Relaxed structures: P63/mmc Cd(0001) on I-42d AgInS2(103)

8 cells of Cd(0001) on 1 of AgInS2(103), with [11-20] along [010]; the film is strained by +1.2% and −1.4% in the plane and +0.4% along its normal. The learned potential PET-MAD placed the film on the substrate, for up to three pairs of terminations. DFT then relaxed up to 6 Å on each side of the interface, with the rest of the substrate held and the rest of the film rigid, and the same atoms of each slab alone.

The interface (Ag14Cd40In14S28), relaxed in r2SCAN+rVV10:
96
Lattice="5.8769 0 0 -2.9384 10.4511 0 0 0 48" pbc="T T F"
S 4.721 3.719 6.705
S 1.547 10.015 7.202
Ag 3.026 5.101 7.558
Ag 3.476 1.804 7.766
In 0.421 8.437 8.51
In -0.067 4.017 8.831
S 1.297 6.155 8.793
S 1.451 2.081 9.306
Ag 5.552 0.11 9.414
S -1.445 8.672 10.079
Ag 3.158 6.532 10.599
S 4.449 4.409 10.892
In 2.888 2.525 11.271
S 4.377 0.564 11.646
In 0 9.047 12.079
S 1.469 7.104 12.506
Ag 0 5.061 12.869
S 1.529 3.067 13.263
Ag 0 1.074 13.658
S -1.469 9.482 14.02
In 2.938 7.539 14.447
S -1.529 5.546 14.842
In 2.938 3.553 15.236
S 4.408 1.61 15.663
Ag 0 10.018 16.026
S 1.529 8.024 16.42
Ag 0 6.031 16.815
S 1.469 3.987 17.177
In 0 2.045 17.604
S 1.409 0.052 17.998
In 2.938 8.51 18.393
S -1.469 6.567 18.82
Ag 2.938 4.523 19.182
S 4.468 2.53 19.577
Ag 2.938 0.537 19.972
S 1.469 8.944 20.334
In 0 7.002 20.761
S 1.409 5.009 21.155
In 0 3.016 21.55
S 1.469 1.073 21.977
Ag 2.938 9.48 22.339
S -1.409 7.487 22.734
Ag 2.951 5.486 23.117
S 4.393 3.438 23.483
In 2.922 1.502 23.929
S 1.412 9.973 24.321
In 0.034 7.95 24.682
S 1.53 6.051 25.131
Ag -0.045 4.118 25.469
S 1.401 2.011 25.818
Ag -2.919 10.381 26.33
S -1.46 8.334 26.629
In 2.678 6.561 27.318
S 4.26 4.467 27.414
In 2.716 2.504 27.86
S 4.287 0.48 28.218
Cd -0.386 9.197 28.825
Cd -0.177 4.537 29.696
Cd 1.434 7.068 29.792
Cd 2.998 9.73 30.194
Cd 1.343 1.925 30.36
Cd 4.369 2.001 30.547
Cd 2.75 4.56 30.489
Cd -1.45 7.111 30.545
Cd 1.205 8.742 32.337
Cd 2.77 0.885 32.949
Cd -0.175 0.865 32.997
Cd 2.753 6.238 33.024
Cd 1.29 3.561 33.135
Cd 4.248 3.593 33.152
Cd -0.142 6.178 33.162
Cd -1.636 8.786 33.249
Cd 1.306 1.814 35.835
Cd 4.245 1.814 35.835
Cd -0.163 4.427 35.835
Cd 2.776 4.427 35.835
Cd -1.632 7.039 35.835
Cd 1.306 7.039 35.835
Cd -0.163 9.652 35.835
Cd 2.776 9.652 35.835
Cd -0.166 0.966 38.566
Cd 2.772 0.966 38.566
Cd 1.303 3.579 38.566
Cd 4.242 3.579 38.566
Cd -0.166 6.192 38.566
Cd 2.772 6.192 38.566
Cd -1.635 8.805 38.566
Cd 1.303 8.805 38.566
Cd 1.296 1.813 41.382
Cd 4.235 1.813 41.382
Cd -0.173 4.426 41.382
Cd 2.765 4.426 41.382
Cd -1.642 7.039 41.382
Cd 1.296 7.039 41.382
Cd -0.173 9.652 41.382
Cd 2.765 9.652 41.382

The strained slab of P63/mmc Cd(0001) alone (Cd40), relaxed in r2SCAN+rVV10:
40
Lattice="5.8769 0 0 -2.9384 10.4511 0 0 0 25.6" pbc="T T F"
Cd 1.258 1.752 7.256
Cd 4.194 1.753 7.269
Cd -0.213 4.362 7.283
Cd 2.724 4.367 7.284
Cd -1.682 6.976 7.251
Cd 1.255 6.979 7.275
Cd -0.213 9.591 7.275
Cd 2.725 9.59 7.289
Cd -0.183 0.918 10.082
Cd 2.756 0.914 10.085
Cd 1.289 3.526 10.089
Cd 4.225 3.529 10.081
Cd -0.184 6.138 10.086
Cd 2.756 6.144 10.084
Cd -1.651 8.752 10.08
Cd 1.286 8.752 10.088
Cd 1.288 1.754 12.802
Cd 4.226 1.754 12.802
Cd -0.182 4.366 12.802
Cd 2.757 4.366 12.802
Cd -1.651 6.979 12.802
Cd 1.288 6.979 12.802
Cd -0.182 9.592 12.802
Cd 2.757 9.592 12.802
Cd -0.185 0.906 15.533
Cd 2.754 0.906 15.533
Cd 1.284 3.519 15.533
Cd 4.223 3.519 15.533
Cd -0.185 6.132 15.533
Cd 2.754 6.132 15.533
Cd -1.654 8.744 15.533
Cd 1.284 8.744 15.533
Cd 1.277 1.753 18.349
Cd 4.216 1.753 18.349
Cd -0.192 4.366 18.349
Cd 2.747 4.366 18.349
Cd -1.661 6.978 18.349
Cd 1.277 6.978 18.349
Cd -0.192 9.591 18.349
Cd 2.747 9.591 18.349

The interface (Ag14Cd40In14S28), relaxed in r2SCAN+rVV10:
96
Lattice="5.8769 0 0 -2.9384 10.4511 0 0 0 48" pbc="T T F"
S 1.687 5.009 6.548
S 1.336 1.138 7.601
In 0.487 3.474 7.789
Ag 2.468 5.723 8.723
S -1.583 7.694 8.706
In -2.632 9.854 8.909
S 4.49 3.738 9.364
Ag 2.836 1.82 9.544
S 1.237 10.121 10.241
In -0.026 7.966 10.577
S 1.448 6.047 11.007
In -0.034 4.077 11.388
S 1.491 2.157 11.769
Ag 0.004 0.099 12.097
S -1.409 8.562 12.57
Ag 2.938 6.568 12.965
S 4.408 4.524 13.327
In 2.938 2.582 13.754
S 4.347 0.589 14.149
In 0 9.047 14.543
S 1.469 7.104 14.97
Ag 0 5.061 15.333
S 1.529 3.067 15.727
Ag 0 1.074 16.122
S -1.469 9.482 16.484
In 2.938 7.539 16.911
S -1.529 5.546 17.306
In 2.938 3.553 17.7
S 4.408 1.61 18.127
Ag 0 10.018 18.489
S 1.529 8.024 18.884
Ag 0 6.031 19.279
S 1.469 3.987 19.641
In 0 2.045 20.068
S 1.409 0.052 20.462
In 2.938 8.51 20.857
S -1.469 6.567 21.284
Ag 2.938 4.523 21.646
S 4.468 2.53 22.041
Ag 2.938 0.537 22.436
S 1.469 8.944 22.798
In 0 7.002 23.225
S 1.428 5.01 23.627
In -0.019 3.062 24.017
S 1.429 1.087 24.374
Ag 3.086 9.381 24.754
S -1.454 7.318 25.19
Ag 2.711 5.479 25.775
S 4.403 3.506 26.009
In 3.017 1.478 26.226
S 1.323 9.836 26.558
In -0.403 8.118 27.333
S 1.342 6.211 27.74
Ag 0.179 3.97 27.903
Ag -2.605 9.831 28.1
S 1.502 1.743 28.155
Cd 3.003 5.973 29.842
Cd 2.98 0.723 30.194
Cd -1.349 8.503 30.173
Cd 0.023 5.941 30.326
Cd 4.432 3.38 30.442
Cd 1.567 8.596 30.406
Cd 1.532 3.433 30.556
Cd -0.053 0.772 30.68
Cd 0.087 7.667 33.048
Cd 3.042 7.655 33.017
Cd -1.333 10.268 33.003
Cd 3.039 2.438 33.104
Cd 1.564 5.095 33.179
Cd 0.098 2.456 33.305
Cd -1.382 5.071 33.344
Cd 1.57 10.256 33.426
Cd 0.075 0.693 36.009
Cd 3.013 0.693 36.009
Cd 1.544 3.306 36.009
Cd 4.483 3.306 36.009
Cd 0.075 5.918 36.009
Cd 3.013 5.918 36.009
Cd -1.394 8.531 36.009
Cd 1.544 8.531 36.009
Cd 0.072 2.458 38.74
Cd 3.01 2.458 38.74
Cd -1.398 5.071 38.74
Cd 1.541 5.071 38.74
Cd 0.072 7.684 38.74
Cd 3.01 7.684 38.74
Cd -1.397 10.296 38.74
Cd 1.541 10.296 38.74
Cd 0.065 0.692 41.556
Cd 3.003 0.692 41.556
Cd 1.534 3.305 41.556
Cd 4.473 3.305 41.556
Cd 0.065 5.918 41.556
Cd 3.003 5.918 41.556
Cd -1.404 8.53 41.556
Cd 1.534 8.53 41.556
